Relaxed structures from a DFT study of interstitial O at the extrinsic stacking fault on (111) in Si (Fd-3m)

They can include metastable forms, forms that only their symmetry keeps from distorting, and reference structures, such as a clean host or a free molecule. Many lattices were held, and may come from another functional. Learned potentials proposed many of the starting structures, and made any amorphous part.

A periodic cell with the fault and a point defect at one site (1 O and 240 Si atoms), relaxed in r2SCAN:
241
Lattice="11.54 -6.6626 0 0 13.3252 0 0 0 31.4439" pbc="T T T"
Si 9.576 -3.236 0.002
Si 1.963 3.438 0.003
Si 0.002 0.409 0.123
Si 5.764 -3.306 2.34
Si 3.842 0.024 2.343
Si 7.685 0.03 2.343
Si 11.537 0.016 2.341
Si 9.627 3.35 2.323
Si 5.77 3.355 2.34
Si 3.85 6.693 2.344
Si 7.691 6.686 2.343
Si 1.907 10.01 2.321
Si 11.536 -6.539 2.435
Si 9.603 -3.286 2.358
Si 1.932 3.378 2.358
Si 7.687 -4.417 3.128
Si 1.911 -1.08 3.108
Si 5.766 -1.085 3.128
Si 9.607 -1.073 3.138
Si 3.848 2.245 3.128
Si 11.537 2.236 3.125
Si 7.697 2.255 3.126
Si 1.928 5.591 3.139
Si 5.769 5.576 3.129
Si 9.622 5.584 3.111
Si 3.838 8.918 3.126
Si 11.538 -4.34 3.195
Si 7.69 -4.42 5.483
Si 11.538 -4.385 5.531
Si 1.919 -1.092 5.469
Si 5.767 -1.089 5.483
Si 9.612 -1.08 5.493
Si 3.846 2.243 5.483
Si 7.692 2.246 5.482
Si 11.538 2.242 5.482
Si 1.924 5.583 5.493
Si 5.769 5.573 5.484
Si 9.616 5.571 5.471
Si 3.844 8.908 5.482
Si 9.615 -5.531 6.265
Si 3.842 -2.197 6.266
Si 7.69 -2.199 6.269
Si 11.538 -2.172 6.298
Si 1.922 1.131 6.265
Si 5.769 1.132 6.266
Si 9.613 1.138 6.273
Si 3.846 4.464 6.269
Si 7.694 4.466 6.267
Si 11.538 4.463 6.262
Si 1.923 7.801 6.273
Si 5.767 7.795 6.267
Si 9.614 -5.536 8.621
Si 3.844 -2.202 8.621
Si 7.691 -2.204 8.624
Si 11.539 -2.19 8.644
Si 1.923 1.126 8.62
Si 5.77 1.128 8.622
Si 9.615 1.131 8.627
Si 3.846 4.459 8.624
Si 7.693 4.461 8.622
Si 11.539 4.46 8.619
Si 1.923 7.794 8.627
Si 5.768 7.791 8.622
Si 5.767 -3.314 9.405
Si 9.615 -3.314 9.407
Si -0.001 0.017 9.404
Si 3.847 0.017 9.406
Si 7.692 0.017 9.407
Si 1.923 3.348 9.407
Si 5.771 3.348 9.406
Si 9.616 3.351 9.408
Si -0.001 6.69 9.419
Si 3.846 6.68 9.407
Si 7.691 6.68 9.407
Si 1.922 10.014 9.408
Si 5.769 -3.321 11.758
Si 9.615 -3.322 11.76
Si 0 0.01 11.758
Si 3.847 0.01 11.759
Si 7.693 0.01 11.76
Si 1.924 3.34 11.76
Si 5.771 3.341 11.759
Si 9.617 3.343 11.761
Si 0 6.678 11.768
Si 3.846 6.673 11.76
Si 7.692 6.673 11.759
Si 1.923 10.006 11.761
Si 7.692 -4.433 12.547
Si 1.923 -1.1 12.547
Si 5.77 -1.101 12.547
Si 9.616 -1.101 12.548
Si 0 2.23 12.546
Si 3.848 2.23 12.546
Si 7.694 2.23 12.547
Si 1.924 5.561 12.548
Si 5.77 5.561 12.547
Si 9.616 5.563 12.547
Si 3.846 8.893 12.547
Si 0 8.897 12.552
Si 7.692 -4.441 14.919
Si 1.924 -1.108 14.92
Si 5.771 -1.109 14.92
Si 9.617 -1.109 14.921
Si 0.001 2.222 14.919
Si 3.849 2.222 14.919
Si 7.695 2.223 14.921
Si 1.924 5.554 14.921
Si 5.771 5.554 14.92
Si 9.617 5.554 14.92
Si 0.001 8.887 14.924
Si 3.847 8.885 14.921
Si 5.77 -3.331 15.707
Si 9.616 -3.332 15.705
Si 0.001 0.001 15.707
Si 3.848 0.001 15.707
Si 7.693 0.001 15.708
Si 1.925 3.331 15.705
Si 5.771 3.332 15.707
Si 9.617 3.333 15.709
Si 0.001 6.664 15.707
Si 3.848 6.663 15.707
Si 7.693 6.663 15.707
Si 1.924 9.996 15.709
Si 9.615 -3.34 18.054
Si 3.848 -0.006 18.058
Si 7.693 -0.006 18.058
Si 1.926 3.323 18.054
Si 5.771 3.325 18.058
Si 9.617 3.326 18.059
Si 0.001 6.656 18.058
Si 3.848 6.657 18.058
Si 7.694 6.656 18.058
Si 1.925 9.989 18.059
Si 5.771 9.988 18.058
Si 0.001 13.319 18.057
Si 7.694 -2.228 18.844
Si 1.924 1.102 18.844
Si 5.77 1.104 18.846
Si 9.617 1.104 18.844
Si 0.001 4.43 18.835
Si 3.847 4.435 18.844
Si 7.693 4.435 18.846
Si 1.925 7.767 18.844
Si 5.771 7.766 18.846
Si 9.617 7.765 18.844
Si 0.001 11.098 18.847
Si 3.848 11.098 18.846
Si 7.694 -2.236 21.218
Si 1.923 1.092 21.218
Si 5.769 1.095 21.22
Si 9.616 1.096 21.218
Si 0 4.415 21.204
Si 3.846 4.426 21.218
Si 7.692 4.426 21.219
Si 1.924 7.759 21.218
Si 5.771 7.758 21.22
Si 9.617 7.755 21.218
Si 0 11.09 21.221
Si 3.848 11.089 21.219
Si 9.617 -3.35 22.002
Si 3.846 -0.017 22.008
Si 7.693 -0.016 22.005
Si 1.924 3.312 22.002
Si 5.769 3.315 22.008
Si 9.615 3.317 22.008
Si 0 6.632 21.982
Si 3.847 6.647 22.005
Si 7.694 6.646 22.008
Si 1.925 9.98 22.008
Si 5.771 9.978 22.008
Si 0 13.309 22.01
Si -0.001 6.613 24.325
Si 9.614 -3.357 24.355
Si 3.843 -0.022 24.362
Si 7.691 -0.02 24.358
Si 1.924 3.305 24.355
Si 5.767 3.312 24.361
Si 9.615 3.312 24.361
Si 3.847 6.643 24.358
Si 7.695 6.64 24.361
Si 1.923 9.975 24.362
Si 5.771 9.974 24.361
Si -0.001 13.306 24.365
Si 5.768 -1.13 25.144
Si 9.613 -1.138 25.134
Si -0.001 2.202 25.146
Si 3.845 2.198 25.146
Si 7.691 2.201 25.143
Si 1.925 5.524 25.133
Si 5.77 5.533 25.143
Si -0.001 8.825 25.088
Si 3.847 8.863 25.143
Si 7.693 8.861 25.145
Si 9.618 5.535 25.158
Si 1.92 12.198 25.16
Si 11.538 2.112 27.421
Si 11.538 -4.455 27.503
Si 5.766 -1.133 27.498
Si 9.607 -1.147 27.489
Si 3.837 2.187 27.502
Si 7.687 2.198 27.498
Si 1.929 5.515 27.488
Si 5.769 5.53 27.498
Si 9.624 5.52 27.518
Si 7.698 8.85 27.502
Si 3.848 8.861 27.498
Si 1.909 12.183 27.521
Si 11.536 4.306 28.182
Si 7.685 -2.25 28.283
Si 11.538 -2.235 28.286
Si 1.906 1.094 28.31
Si 5.765 1.088 28.287
Si 9.604 1.067 28.268
Si 3.851 4.413 28.282
Si 7.692 4.42 28.284
Si 1.932 7.728 28.267
Si 5.771 7.751 28.286
Si 9.629 7.756 28.307
Si 3.843 11.083 28.285
Si 0.002 10.704 30.496
Si 7.647 -2.198 30.639
Si 11.536 -2.208 30.643
Si 9.578 1.027 30.625
Si 5.751 1.112 30.643
Si 7.711 4.439 30.637
Si 3.894 4.466 30.638
Si 1.96 7.677 30.624
Si 5.784 7.78 30.642
Si 3.818 11.1 30.638
Si 9.565 -5.422 30.664
Si 1.971 1.256 30.666
O 0.047 12.234 30.988
Si 3.819 0.011 31.434
Si 7.649 -0.012 31.431
Si 11.536 -0.006 31.428
Si 9.569 3.214 31.411
Si 5.784 3.332 31.428
Si 3.892 6.649 31.432
Si 7.71 6.673 31.434
Si 1.968 9.86 31.409
Si 5.751 10 31.428
